Relaxed structures: Fm-3m Au(111) on I-42d CuAlSe2(101)

14 cells of Au(111) on 3 of CuAlSe2(101), with [11-2] along [1-3-1]; the film is strained by +4.0% and −3.2% in the plane and −0.6% along its normal. The learned potential PET-MAD placed the film on the substrate, for up to three pairs of terminations. DFT then relaxed up to 6 Å on each side of the interface, with the rest of the substrate held and the rest of the film rigid, and the same atoms of each slab alone.

The interface (Al30Au70Cu30Se60), relaxed in r2SCAN+rVV10:
190
Lattice="8.3629 6.1718 0 -8.3629 6.1718 0 0 0 50.4" pbc="T T F"
Se -6.954 5.327 7.624
Se -1.378 5.327 7.624
Se 4.197 5.327 7.624
Se 1.351 2.928 8.584
Se -1.437 9.099 8.584
Se 4.138 9.099 8.584
Al -6.021 7.01 8.871
Al -0.446 7.01 8.871
Al 5.13 7.01 8.871
Al -2.78 4.652 9.371
Al 2.795 4.652 9.371
Al 0.007 10.823 9.371
Se -4.081 6.588 10.126
Se 1.495 6.588 10.126
Se 7.07 6.588 10.126
Cu 0.175 2.303 10.566
Cu -2.612 8.474 10.566
Cu 2.963 8.474 10.566
Se -1.405 4.068 11.28
Se 4.17 4.068 11.28
Se 1.383 10.24 11.28
Cu -5.617 5.962 11.855
Cu -0.042 5.962 11.855
Cu 5.533 5.962 11.855
Se 1.403 1.677 12.552
Se -1.385 7.849 12.552
Se 4.191 7.849 12.552
Al -2.788 3.53 13.148
Al 2.788 3.53 13.148
Al 0 9.701 13.148
Se -4.17 5.387 13.77
Se 1.405 5.387 13.77
Se 6.98 5.387 13.77
Al 0 1.073 14.392
Al -2.788 7.245 14.392
Al 2.788 7.245 14.392
Se -1.394 2.926 15.003
Se -4.181 9.098 15.003
Se 1.394 9.098 15.003
Cu -5.575 4.789 15.635
Cu 0 4.789 15.635
Cu 5.575 4.789 15.635
Se -6.981 6.646 16.257
Se -1.405 6.646 16.257
Se 4.17 6.646 16.257
Cu -2.788 2.333 16.879
Cu 2.788 2.333 16.879
Cu 0 8.504 16.879
Se -4.181 4.195 17.511
Se 1.394 4.195 17.511
Se -1.394 10.367 17.511
Al -2.788 6.048 18.122
Al 2.788 6.048 18.122
Al 0 12.22 18.122
Se -1.382 1.734 18.744
Se -4.17 7.906 18.744
Se 1.405 7.906 18.744
Al 0 3.592 19.366
Al -2.788 9.763 19.366
Al 2.788 9.763 19.366
Se -6.969 5.444 19.977
Se -1.394 5.444 19.977
Se 4.181 5.444 19.977
Cu -5.575 7.307 20.609
Cu 0 7.307 20.609
Cu 5.575 7.307 20.609
Se 1.382 2.993 21.231
Se -1.405 9.165 21.231
Se 4.17 9.165 21.231
Cu -2.788 4.851 21.853
Cu 2.788 4.851 21.853
Cu 0 11.023 21.853
Se -4.181 6.714 22.485
Se 1.394 6.714 22.485
Se 6.969 6.714 22.485
Al 0 2.394 23.096
Al -2.788 8.566 23.096
Al 2.788 8.566 23.096
Se -1.382 4.252 23.718
Se 4.193 4.252 23.718
Se 1.405 10.424 23.718
Al -5.575 6.11 24.34
Al 0 6.11 24.34
Al 5.575 6.11 24.34
Se 1.394 1.791 24.952
Se -1.394 7.962 24.952
Se 4.181 7.962 24.952
Cu -2.788 3.654 25.583
Cu 2.788 3.654 25.583
Cu 0 9.825 25.583
Se -4.193 5.511 26.205
Se 1.382 5.511 26.205
Se 6.958 5.511 26.205
Cu 0.031 1.163 26.836
Cu -2.703 7.301 26.901
Cu 2.815 7.343 26.864
Se -1.343 3.058 27.384
Se -4.134 9.192 27.394
Se 1.38 9.206 27.43
Al -5.591 4.898 28.044
Al 0.004 4.931 28.081
Al 5.576 4.899 28.071
Se -7.013 6.698 28.734
Se 4.158 6.705 28.775
Se -1.444 6.675 28.873
Al -2.77 2.403 29.191
Al 2.78 2.407 29.205
Al -0.035 8.573 29.28
Se -4.047 4.339 29.799
Se 1.607 4.422 29.811
Se -1.39 10.468 29.945
Cu 0.225 12.143 30.84
Se -1.381 1.742 30.973
Se 1.452 7.97 31.013
Cu 3.189 6.1 31.053
Se -4.283 7.883 31.064
Cu -0.078 3.638 31.185
Cu -2.591 5.878 31.151
Cu 5.044 3.973 31.369
Cu 2.638 10.041 31.378
Au -6.119 6.491 32.407
Au -1.005 4.995 33.144
Au 4.822 5.889 33.115
Au -3.972 4.704 33.207
Au 1.906 5.373 33.249
Au -2.273 2.39 33.336
Au 0.159 7.634 33.267
Au 3.242 8.196 33.329
Au 0.855 2.68 33.399
Au 3.667 3.202 33.395
Au 7.871 6.275 33.371
Au -2.674 7.226 33.397
Au -1.658 9.871 33.368
Au 1.244 10.327 33.431
Au -2.411 4.056 35.641
Au 0.575 4.465 35.621
Au -4.228 6.237 35.617
Au 1.794 7.124 35.637
Au 4.75 7.555 35.648
Au 2.985 9.799 35.643
Au -0.646 1.825 35.679
Au 2.387 2.23 35.684
Au 3.552 4.916 35.661
Au 6.495 5.365 35.665
Au -7.165 5.843 35.688
Au -1.148 6.664 35.667
Au -3.025 8.855 35.686
Au -0.031 9.311 35.695
Au 1.002 1.295 37.997
Au -3.777 3.058 37.997
Au -0.79 3.499 37.997
Au 2.196 3.94 37.997
Au 5.183 4.38 37.997
Au -5.569 5.262 37.997
Au -2.582 5.703 37.997
Au 0.404 6.144 37.997
Au 3.391 6.585 37.997
Au 6.378 7.026 37.997
Au -4.375 7.907 37.997
Au -1.388 8.348 37.997
Au 1.599 8.789 37.997
Au -0.193 10.993 37.997
Au -2.179 2.485 40.351
Au 0.808 2.926 40.351
Au 3.795 3.367 40.351
Au -3.971 4.689 40.351
Au -0.984 5.13 40.351
Au 2.003 5.571 40.351
Au 4.989 6.012 40.351
Au 7.976 6.453 40.351
Au -5.763 6.894 40.351
Au -2.776 7.334 40.351
Au 0.211 7.775 40.351
Au 3.197 8.216 40.351
Au -1.581 9.979 40.351
Au 1.405 10.42 40.351
Au -0.582 1.92 42.761
Au 2.405 2.361 42.761
Au -2.374 4.124 42.761
Au 0.613 4.565 42.761
Au 3.599 5.006 42.761
Au 6.586 5.447 42.761
Au -7.153 5.888 42.761
Au -4.166 6.329 42.761
Au -1.179 6.769 42.761
Au 1.808 7.21 42.761
Au 4.794 7.651 42.761
Au -2.971 8.973 42.761
Au 0.015 9.414 42.761
Au 3.002 9.855 42.761

The strained slab of Fm-3m Au(111) alone (Au70), relaxed in r2SCAN+rVV10:
70
Lattice="8.3629 6.1718 0 -8.3629 6.1718 0 0 0 23.04" pbc="T T F"
Au -2.258 2.325 6.814
Au 0.728 2.765 6.813
Au 3.716 3.206 6.814
Au -4.05 4.528 6.813
Au -1.063 4.97 6.814
Au 1.922 5.409 6.813
Au 4.91 5.852 6.814
Au 7.897 6.292 6.814
Au -5.842 6.733 6.813
Au -2.856 7.173 6.814
Au 0.133 7.616 6.813
Au 3.117 8.055 6.813
Au -1.661 9.818 6.814
Au 1.327 10.261 6.814
Au -0.654 1.798 9.188
Au 2.332 2.239 9.188
Au -2.446 4.003 9.188
Au 0.541 4.443 9.188
Au 3.527 4.884 9.188
Au 6.515 5.325 9.188
Au -7.224 5.766 9.188
Au -4.237 6.208 9.188
Au -1.249 6.648 9.188
Au 1.737 7.089 9.188
Au 4.723 7.529 9.188
Au -3.042 8.852 9.189
Au -0.055 9.293 9.188
Au 2.933 9.734 9.188
Au 0.957 1.274 11.521
Au -3.822 3.038 11.521
Au -0.835 3.478 11.521
Au 2.152 3.919 11.521
Au 5.138 4.36 11.521
Au -5.614 5.242 11.521
Au -2.627 5.683 11.521
Au 0.36 6.123 11.521
Au 3.346 6.564 11.521
Au 6.333 7.005 11.521
Au -4.419 7.887 11.521
Au -1.433 8.328 11.521
Au 1.554 8.768 11.521
Au -0.238 10.973 11.521
Au -2.224 2.465 13.875
Au 0.763 2.905 13.875
Au 3.75 3.346 13.875
Au -4.016 4.669 13.875
Au -1.029 5.11 13.875
Au 1.958 5.55 13.875
Au 4.945 5.991 13.875
Au 7.931 6.432 13.875
Au -5.808 6.873 13.875
Au -2.821 7.314 13.875
Au 0.166 7.755 13.875
Au 3.153 8.195 13.875
Au -1.626 9.959 13.875
Au 1.361 10.4 13.875
Au -0.627 1.9 16.285
Au 2.36 2.34 16.285
Au -2.419 4.104 16.285
Au 0.568 4.545 16.285
Au 3.555 4.986 16.285
Au 6.542 5.426 16.285
Au -7.198 5.867 16.285
Au -4.211 6.308 16.285
Au -1.224 6.749 16.285
Au 1.763 7.19 16.285
Au 4.749 7.63 16.285
Au -3.016 8.953 16.285
Au -0.029 9.394 16.285
Au 2.957 9.835 16.285

The interface (Al30Au70Cu30Se60), relaxed in r2SCAN+rVV10:
190
Lattice="8.3629 6.1718 0 -8.3629 6.1718 0 0 0 50.4" pbc="T T F"
Se -1.771 1.655 7.561
Se -4.559 7.827 7.561
Se 1.016 7.827 7.561
Cu -0.116 0.36 8.346
Cu -2.904 6.532 8.346
Cu 2.671 6.532 8.346
Cu -0.342 2.908 8.899
Cu -3.129 9.079 8.899
Cu 2.446 9.079 8.899
Se -6.841 5.214 9.187
Se -1.266 5.214 9.187
Se 4.31 5.214 9.187
Al -5.476 7.189 9.639
Al 0.099 7.189 9.639
Al 5.674 7.189 9.639
Se 1.459 2.843 10.401
Se -1.329 9.015 10.401
Se 4.247 9.015 10.401
Al -2.781 4.758 10.993
Al 2.794 4.758 10.993
Al 0.006 10.93 10.993
Se -4.184 6.59 11.611
Se 1.391 6.591 11.611
Se 6.966 6.59 11.611
Cu 0 2.277 12.228
Cu -2.788 8.448 12.228
Cu 2.787 8.448 12.228
Se -1.405 4.128 12.858
Se 4.17 4.128 12.858
Se 1.382 10.3 12.858
Cu -5.575 5.986 13.479
Cu 0 5.986 13.479
Cu 5.575 5.986 13.479
Se 1.394 1.677 14.111
Se -1.394 7.849 14.111
Se 4.181 7.849 14.111
Al -2.788 3.53 14.723
Al 2.788 3.53 14.723
Al 0 9.701 14.723
Se -4.17 5.387 15.345
Se 1.405 5.387 15.345
Se 6.98 5.387 15.345
Al 0 1.073 15.967
Al -2.788 7.245 15.967
Al 2.788 7.245 15.967
Se -1.394 2.926 16.578
Se -4.181 9.098 16.578
Se 1.394 9.098 16.578
Cu -5.575 4.789 17.21
Cu 0 4.789 17.21
Cu 5.575 4.789 17.21
Se -6.981 6.646 17.832
Se -1.405 6.646 17.832
Se 4.17 6.646 17.832
Cu -2.788 2.333 18.454
Cu 2.788 2.333 18.454
Cu 0 8.504 18.454
Se -4.181 4.195 19.086
Se 1.394 4.195 19.086
Se -1.394 10.367 19.086
Al -2.788 6.048 19.697
Al 2.788 6.048 19.697
Al 0 12.22 19.697
Se -1.382 1.734 20.319
Se -4.17 7.906 20.319
Se 1.405 7.906 20.319
Al 0 3.592 20.941
Al -2.788 9.763 20.941
Al 2.788 9.763 20.941
Se -6.969 5.444 21.552
Se -1.394 5.444 21.552
Se 4.181 5.444 21.552
Cu -5.575 7.307 22.184
Cu 0 7.307 22.184
Cu 5.575 7.307 22.184
Se 1.382 2.993 22.806
Se -1.405 9.165 22.806
Se 4.17 9.165 22.806
Cu -2.788 4.851 23.428
Cu 2.788 4.851 23.428
Cu 0 11.023 23.428
Se -4.181 6.714 24.06
Se 1.394 6.714 24.06
Se 6.969 6.714 24.06
Al 0 2.394 24.671
Al -2.788 8.566 24.671
Al 2.788 8.566 24.671
Se -1.382 4.252 25.293
Se 4.193 4.252 25.293
Se 1.405 10.424 25.293
Al -5.575 6.11 25.915
Al 0 6.11 25.915
Al 5.575 6.11 25.915
Se 1.392 1.79 26.541
Se -1.395 7.957 26.54
Se 4.193 7.963 26.528
Cu -2.763 3.641 27.187
Cu 2.823 3.627 27.189
Cu 0.007 9.815 27.168
Se -4.179 5.523 27.744
Se 1.393 5.503 27.745
Se 6.966 5.514 27.762
Cu -0.004 1.218 28.421
Cu 2.853 7.329 28.42
Cu -2.747 7.352 28.441
Se 1.429 9.181 29.001
Se -1.443 3.018 29.102
Se -4.162 9.188 29.073
Al -5.69 4.98 29.53
Al -0.12 4.952 29.53
Al 5.493 4.966 29.585
Se -6.979 6.824 30.314
Se 4.18 6.788 30.34
Se -1.378 6.778 30.356
Al 2.853 2.453 31.023
Al 0.167 8.531 30.967
Al -2.721 2.402 31.115
Se -4.065 4.493 31.191
Se 1.525 4.479 31.183
Se -1.223 10.503 31.212
Au -1.439 1.524 33.138
Au -6.581 7.259 33.243
Au 1.12 8.461 33.23
Au 3.656 3.114 33.314
Au -5.551 4.51 33.343
Au -0.753 6.376 33.325
Au 0.394 3.651 33.353
Au 5.188 5.453 33.432
Au 2.307 5.842 33.41
Au -3.668 6.718 33.382
Au 4.059 8.061 33.412
Au -1.893 8.998 33.374
Au -0.067 11.375 33.428
Au -2.424 4.124 33.48
Au 0.273 1.981 35.629
Au 2.09 4.152 35.7
Au -0.866 4.649 35.749
Au -3.899 5.083 35.738
Au -6.87 5.537 35.686
Au 6.848 6 35.733
Au 0.877 6.856 35.709
Au -2.088 7.306 35.713
Au -5.103 7.717 35.747
Au 2.639 9.064 35.706
Au -0.295 9.504 35.707
Au -2.708 2.43 35.773
Au 5.069 3.764 35.75
Au 3.824 6.403 35.754
Au 0.112 0.331 38.06
Au 1.904 2.535 38.06
Au -1.083 2.976 38.06
Au -4.069 3.417 38.06
Au 3.696 4.739 38.06
Au 0.71 5.18 38.06
Au -2.277 5.621 38.06
Au -5.264 6.062 38.06
Au 5.488 6.944 38.06
Au 2.502 7.384 38.06
Au -0.485 7.825 38.06
Au -3.472 8.266 38.06
Au 1.307 10.029 38.06
Au -1.68 10.47 38.06
Au -1.276 1.345 40.414
Au 3.503 3.108 40.414
Au 0.516 3.549 40.414
Au -2.471 3.99 40.414
Au -5.458 4.431 40.414
Au 5.295 5.312 40.414
Au 2.308 5.753 40.414
Au -0.679 6.194 40.414
Au -3.666 6.635 40.414
Au -6.652 7.076 40.414
Au 4.1 7.957 40.414
Au 1.113 8.398 40.414
Au -1.874 8.839 40.414
Au -0.081 11.043 40.414
Au 0.321 1.91 42.824
Au -2.666 2.35 42.824
Au 2.113 4.114 42.824
Au -0.874 4.555 42.824
Au -3.861 4.995 42.824
Au -6.848 5.436 42.824
Au 6.891 5.877 42.824
Au 3.905 6.318 42.824
Au 0.918 6.759 42.824
Au -2.069 7.2 42.824
Au -5.056 7.641 42.824
Au 2.71 8.963 42.824
Au -0.277 9.404 42.824
Au -3.264 9.845 42.824
